Relaxed structures: Fm-3m Mg2Si(110) on Fm-3m NaI(100)

3 cells of Mg2Si(110) on 4 of NaI(100), with [001] along [001]; the film is strained by +0.9% and −4.8% in the plane and +1.2% along its normal. The learned potential PET-MAD placed the film on the substrate, for up to three pairs of terminations. DFT then relaxed up to 6 Å on each side of the interface, with the rest of the substrate held and the rest of the film rigid, and the same atoms of each slab alone.

The interface (24 I, 60 Mg, 24 Na and 30 Si atoms), relaxed in r2SCAN+rVV10:
138
Lattice="4.512 4.512 0 -9.0239 9.0239 0 0 0 53.76" pbc="T T F"
I -4.506 4.511 6.933
I 0.006 4.511 6.933
I -9.018 9.023 6.933
I -4.506 9.023 6.933
Na -2.249 2.256 7.106
Na -6.761 6.768 7.106
Na -2.249 6.768 7.106
Na -6.761 11.28 7.106
Na -4.5 4.517 10.143
Na 0.012 4.517 10.143
Na -9.012 9.028 10.143
Na -4.5 9.028 10.143
I -2.253 2.257 10.209
I -6.765 6.769 10.209
I -2.253 6.769 10.209
I -6.765 11.281 10.209
I 0 0 13.366
Na -2.256 2.256 13.366
Na 2.256 2.256 13.366
I -4.512 4.512 13.366
I 0 4.512 13.366
Na -6.768 6.768 13.366
Na -2.256 6.768 13.366
I -4.512 9.024 13.366
Na 0 0 16.556
I -2.256 2.256 16.556
I 2.256 2.256 16.556
Na -4.512 4.512 16.556
Na 0 4.512 16.556
I -6.768 6.768 16.556
I -2.256 6.768 16.556
Na -4.512 9.024 16.556
I 0.002 0.013 19.703
Na -2.238 2.251 19.749
Na 2.261 2.266 19.687
Na -2.257 6.769 19.723
I -4.511 4.512 19.791
I -0.011 4.533 19.802
Na -6.784 6.797 19.763
I -4.493 9.017 19.803
I -6.75 11.294 22.684
I -2.251 6.756 22.801
Na -8.992 9.021 22.869
Na -0.113 9.129 22.928
Na -0.01 4.582 23.509
Na -4.455 9.015 23.491
I -6.864 6.913 23.688
I -2.027 2.091 23.841
Mg 1.945 4.827 26.545
Si -0.635 5.249 26.535
Si -3.644 8.258 26.519
Si -6.646 11.27 26.51
Mg -0.203 2.672 26.555
Mg -3.191 5.698 26.621
Mg -1.085 7.802 26.631
Mg -6.217 8.699 26.582
Mg -4.073 10.836 26.568
Si -1.374 1.48 28.713
Si -4.394 4.497 28.738
Si -7.409 7.515 28.717
Mg -1.721 4.135 28.776
Mg 0.483 6.335 28.776
Mg -4.751 7.167 28.778
Mg -2.554 9.37 28.777
Mg -7.736 10.185 28.768
Mg -5.564 12.355 28.765
Mg -0.264 2.6 31.028
Mg 2.019 4.882 31.028
Mg -3.269 5.619 31.031
Mg -1.001 7.887 31.03
Mg -6.288 8.626 31.029
Mg -4.008 10.907 31.029
Si -0.628 5.246 31.053
Si -3.642 8.26 31.053
Si -6.647 11.266 31.065
Si -1.383 1.489 33.29
Mg -1.743 4.138 33.291
Si -4.391 4.497 33.29
Mg 0.48 6.361 33.29
Mg -4.751 7.146 33.291
Si -7.399 7.505 33.29
Mg -2.528 9.369 33.29
Mg -7.759 10.154 33.291
Mg -5.536 12.377 33.29
Mg -0.272 2.601 35.553
Mg 2.017 4.89 35.553
Si -0.631 5.25 35.552
Mg -3.28 5.609 35.553
Mg -0.991 7.898 35.553
Si -3.639 8.258 35.552
Mg -6.288 8.617 35.553
Mg -3.999 10.906 35.553
Si -6.647 11.265 35.552
Si -1.383 1.489 37.815
Mg -1.743 4.138 37.816
Si -4.391 4.497 37.815
Mg 0.48 6.361 37.815
Mg -4.751 7.146 37.816
Si -7.399 7.505 37.815
Mg -2.528 9.369 37.815
Mg -7.759 10.154 37.816
Mg -5.536 12.377 37.815
Mg -0.272 2.601 40.078
Mg 2.017 4.89 40.078
Si -0.631 5.25 40.077
Mg -3.28 5.609 40.078
Mg -0.991 7.898 40.078
Si -3.639 8.258 40.077
Mg -6.288 8.617 40.078
Mg -3.999 10.906 40.078
Si -6.647 11.265 40.077
Si -1.383 1.489 42.34
Mg -1.743 4.138 42.341
Si -4.391 4.497 42.34
Mg 0.48 6.361 42.34
Mg -4.751 7.146 42.341
Si -7.399 7.505 42.34
Mg -2.528 9.369 42.34
Mg -7.759 10.154 42.341
Mg -5.536 12.377 42.34
Mg -0.291 2.58 44.611
Mg 2.037 4.906 44.611
Si -0.629 5.25 44.642
Mg -3.299 5.588 44.611
Mg -0.971 7.914 44.611
Si -3.637 8.258 44.642
Mg -6.307 8.596 44.611
Mg -3.979 10.922 44.611
Si -6.646 11.266 44.642
Mg -1.835 4.043 46.777
Mg 0.569 6.445 46.778
Mg -4.843 7.051 46.777
Mg -2.439 9.453 46.778
Mg -7.851 10.059 46.777
Mg -5.447 12.461 46.778
Si -1.386 1.482 46.87
Si -4.394 4.489 46.87
Si -7.402 7.497 46.87

The strained slab of Fm-3m Mg2Si(110) alone (60 Mg and 30 Si atoms), relaxed in r2SCAN+rVV10:
90
Lattice="4.512 4.512 0 -9.0239 9.0239 0 0 0 33.6" pbc="T T F"
Si -0.621 5.243 6.628
Si -3.632 8.25 6.626
Si -6.639 11.258 6.626
Mg -0.173 2.685 6.717
Mg 1.935 4.792 6.717
Mg -3.18 5.692 6.718
Mg -1.074 7.801 6.716
Mg -6.19 8.7 6.717
Mg -4.083 10.808 6.717
Si -1.376 1.485 8.849
Si -4.383 4.493 8.849
Si -7.392 7.501 8.85
Mg -1.713 4.153 8.886
Mg 0.465 6.333 8.884
Mg -4.721 7.161 8.885
Mg -2.542 9.342 8.886
Mg -7.73 10.169 8.885
Mg -5.55 12.35 8.887
Mg -0.259 2.602 11.141
Mg 2.02 4.882 11.139
Mg -3.268 5.609 11.141
Mg -0.988 7.888 11.139
Mg -6.276 8.616 11.14
Mg -3.997 10.896 11.14
Si -0.624 5.246 11.175
Si -3.631 8.252 11.175
Si -6.64 11.261 11.176
Si -1.378 1.486 13.393
Mg -1.738 4.134 13.394
Si -4.386 4.494 13.393
Mg 0.486 6.357 13.393
Mg -4.746 7.142 13.394
Si -7.394 7.502 13.393
Mg -2.522 9.365 13.393
Mg -7.754 10.15 13.394
Mg -5.53 12.373 13.393
Mg -0.266 2.597 15.656
Mg 2.022 4.886 15.657
Si -0.626 5.246 15.656
Mg -3.275 5.605 15.656
Mg -0.986 7.894 15.657
Si -3.634 8.254 15.656
Mg -6.282 8.613 15.656
Mg -3.994 10.902 15.657
Si -6.642 11.262 15.656
Si -1.378 1.486 17.918
Mg -1.738 4.134 17.919
Si -4.386 4.494 17.918
Mg 0.486 6.357 17.919
Mg -4.746 7.142 17.919
Si -7.394 7.502 17.918
Mg -2.522 9.365 17.919
Mg -7.754 10.15 17.919
Mg -5.53 12.373 17.919
Mg -0.266 2.597 20.181
Mg 2.022 4.886 20.182
Si -0.626 5.246 20.181
Mg -3.275 5.605 20.181
Mg -0.986 7.894 20.182
Si -3.634 8.254 20.181
Mg -6.282 8.613 20.181
Mg -3.994 10.902 20.182
Si -6.642 11.262 20.181
Si -1.378 1.486 22.444
Mg -1.738 4.134 22.444
Si -4.386 4.494 22.444
Mg 0.486 6.357 22.444
Mg -4.746 7.142 22.444
Si -7.394 7.502 22.444
Mg -2.522 9.365 22.444
Mg -7.754 10.15 22.444
Mg -5.53 12.373 22.444
Mg -0.286 2.577 24.715
Mg 2.042 4.903 24.714
Si -0.624 5.247 24.745
Mg -3.294 5.585 24.715
Mg -0.966 7.911 24.714
Si -3.632 8.255 24.745
Mg -6.302 8.593 24.715
Mg -3.974 10.919 24.714
Si -6.64 11.262 24.745
Mg -1.829 4.039 26.88
Mg 0.574 6.442 26.881
Mg -4.837 7.047 26.88
Mg -2.434 9.45 26.881
Mg -7.845 10.055 26.88
Mg -5.442 12.457 26.881
Si -1.381 1.478 26.974
Si -4.388 4.486 26.974
Si -7.396 7.494 26.974
